Relaxed structures: Al0.125Ga0.875As/AlAs0.1875P0.8125 on GaAs(001)

Each layer is strained to the substrate's lattice, and an alloy is one quasirandom cell.

A superlattice of the two layers (Al28As29Ga20P19), relaxed in r2SCAN:
96
Lattice="7.9917 0 0 0 7.9917 0 0 0 32.9912" pbc="T T T"
Ga 4.005 4.002 0.693
Ga 7.981 4.039 0.729
Al 0 7.944 0.712
Ga 3.994 7.987 0.684
As 2.007 4.004 2.117
As 5.984 4.002 2.134
As 2.003 7.982 2.114
As 5.988 7.984 2.113
Ga 2 1.997 3.524
Al 5.991 1.991 3.525
Ga 2.01 5.994 3.538
Ga 5.982 5.997 3.54
As 3.997 1.997 4.94
As 7.99 1.996 4.936
As 0.001 5.995 4.94
As 3.995 5.994 4.961
Ga 0.002 0 6.356
Ga 3.994 0.004 6.362
Ga 0.002 3.994 6.354
Ga 3.994 3.991 6.36
As 1.997 0 7.771
As 5.995 0.001 7.77
As 1.998 3.995 7.77
As 5.994 3.994 7.769
Ga 1.998 1.998 9.182
Ga 5.995 1.999 9.184
Ga 1.998 5.993 9.18
Ga 5.994 5.992 9.181
As 0.001 1.994 10.597
As 3.995 1.997 10.598
As 0.003 5.997 10.595
As 3.994 5.996 10.596
Ga 0.003 3.996 12.001
Ga 3.993 3.998 12.008
Ga 3.996 7.991 12.017
Al 7.99 7.991 12.01
As 1.994 0.002 13.426
As 5.998 0.004 13.427
As 1.996 3.995 13.426
As 5.996 3.992 13.409
Ga 1.999 1.998 14.847
Al 5.993 2.008 14.835
Ga 1.995 5.995 14.84
Ga 5.998 5.984 14.825
As 4.003 5.986 16.239
As 4.005 2.009 16.258
As 7.982 2.008 16.26
As 7.985 5.987 16.259
Al 4.038 7.983 17.64
Al 7.949 0.001 17.657
Al 0.003 3.997 17.688
Al 3.994 4.008 17.673
P 2.007 4.007 19.01
P 5.986 4.005 18.991
As 2.006 7.981 19.01
P 5.985 7.983 19.013
Al 5.951 2.011 20.305
Al 5.99 5.981 20.342
Al 2.043 2.04 20.352
Al 2.002 5.953 20.39
P 4.013 2.014 21.69
As 7.978 2.012 21.684
P 4.011 5.979 21.689
P 7.976 5.977 21.685
Al 4.006 3.999 23.034
Al 7.948 7.949 23.02
Al 4.038 7.989 22.989
Al 7.983 4.036 23.065
P 2.005 4.003 24.366
P 5.987 4.002 24.367
As 2.004 7.986 24.366
P 5.986 7.985 24.368
Al 1.997 2.04 25.724
Al 5.994 2.007 25.68
Al 2.003 5.952 25.733
Al 5.988 5.984 25.689
P 4.011 2.013 27.02
P 7.976 2.013 27.022
P 4.011 5.979 27.021
P 7.976 5.979 27.024
Al 7.949 0.001 28.32
Al 4.037 7.986 28.309
Al 4.009 4.002 28.355
Al 7.978 3.995 28.367
P 2.006 4.004 29.668
P 5.986 4.003 29.691
As 2.004 7.985 29.674
P 5.986 7.985 29.677
Al 2.043 2.043 31.013
Al 5.949 1.999 30.985
Al 2 5.95 31.046
Al 5.99 5.992 31.019
P 4.001 5.987 32.348
P 7.986 5.986 32.348
P 4.003 2.005 32.354
As 7.985 2.002 32.353
